Relaxed point defects in IrVO5 (C2/c)

Each is one defect in a periodic cell, named by the atoms that it adds and removes. Nearby atoms may have rearranged, and its site needn't be the most stable one. Unless it was free, the lattice is the bulk crystal's, which may come from another functional.

One O vacancy (Ir10O49V10, net moment 0.1 μB), relaxed in r2SCAN:
69
Lattice="7.3298 3.814 -6.3127 -3.5113 7.628 6.3027 4.1257 -7.628 6.2828" pbc="T T T"
O 6.44 3.362 -4.695
O 5.849 5.731 -3.472
Ir 5.569 3.833 -3.167
O 5.275 1.892 -2.816
O 7.256 3.719 -2.152
O 8.502 0.327 -1.619
V 4.693 0.87 -1.609
O 4.663 4.146 -1.582
V 4.691 8.483 -1.578
O 5.931 -0.136 -1.024
O 7.971 -1.934 -0.375
O 4.093 1.859 -0.372
O 4.167 9.574 -0.397
Ir 0.011 0.008 0.003
Ir 7.631 -0.017 -0.021
Ir 3.805 3.782 -0.014
O 7.309 1.891 0.251
O 3.495 5.695 0.354
O 5.53 3.913 0.933
O 1.689 0.13 0.994
O 9.307 0.178 0.972
O 6.76 -0.47 1.514
V 6.797 2.922 1.497
V 2.939 -0.892 1.573
O 2.947 3.411 1.579
V 2.925 6.702 1.585
O 8.008 -3.655 2.139
O 4.16 7.736 2.131
O 4.19 0.129 2.156
O 0.372 3.957 2.206
O 6.266 1.906 2.702
O 2.362 -1.911 2.811
O 2.422 5.693 2.843
Ir 5.877 -0.002 3.132
Ir 5.867 7.609 3.122
Ir 2.087 3.784 3.159
O 5.583 5.683 3.43
O 5.518 -1.866 3.542
O 1.774 1.869 3.51
O -0.095 7.474 3.985
O 3.729 -3.995 4.114
O 7.558 -0.157 4.115
O 3.789 3.632 4.119
O 5.055 0.749 4.621
V 4.986 -2.977 4.696
V 1.184 0.882 4.745
O 1.222 4.156 4.737
V 5.026 4.677 4.696
O 6.22 -3.983 5.33
O -1.365 3.665 5.292
O 6.302 3.668 5.268
O 2.461 -0.148 5.438
O 4.433 -1.869 5.89
O 0.614 1.9 5.97
Ir 4.19 0.023 6.148
Ir 0.314 3.821 6.297
O 3.821 1.899 6.628
O 0.005 5.732 6.619
O 3.77 -5.713 6.701
O 5.669 0.038 7.312
O 2 3.955 7.295
V 3.226 -4.671 7.891
V 3.258 2.938 7.858
O -0.586 3.455 7.851
O 0.851 0.087 8.375
O 2.698 1.916 9.106
Ir 2.302 0.045 9.562
O 2.017 -1.842 9.826
O 1.471 0.757 11.109
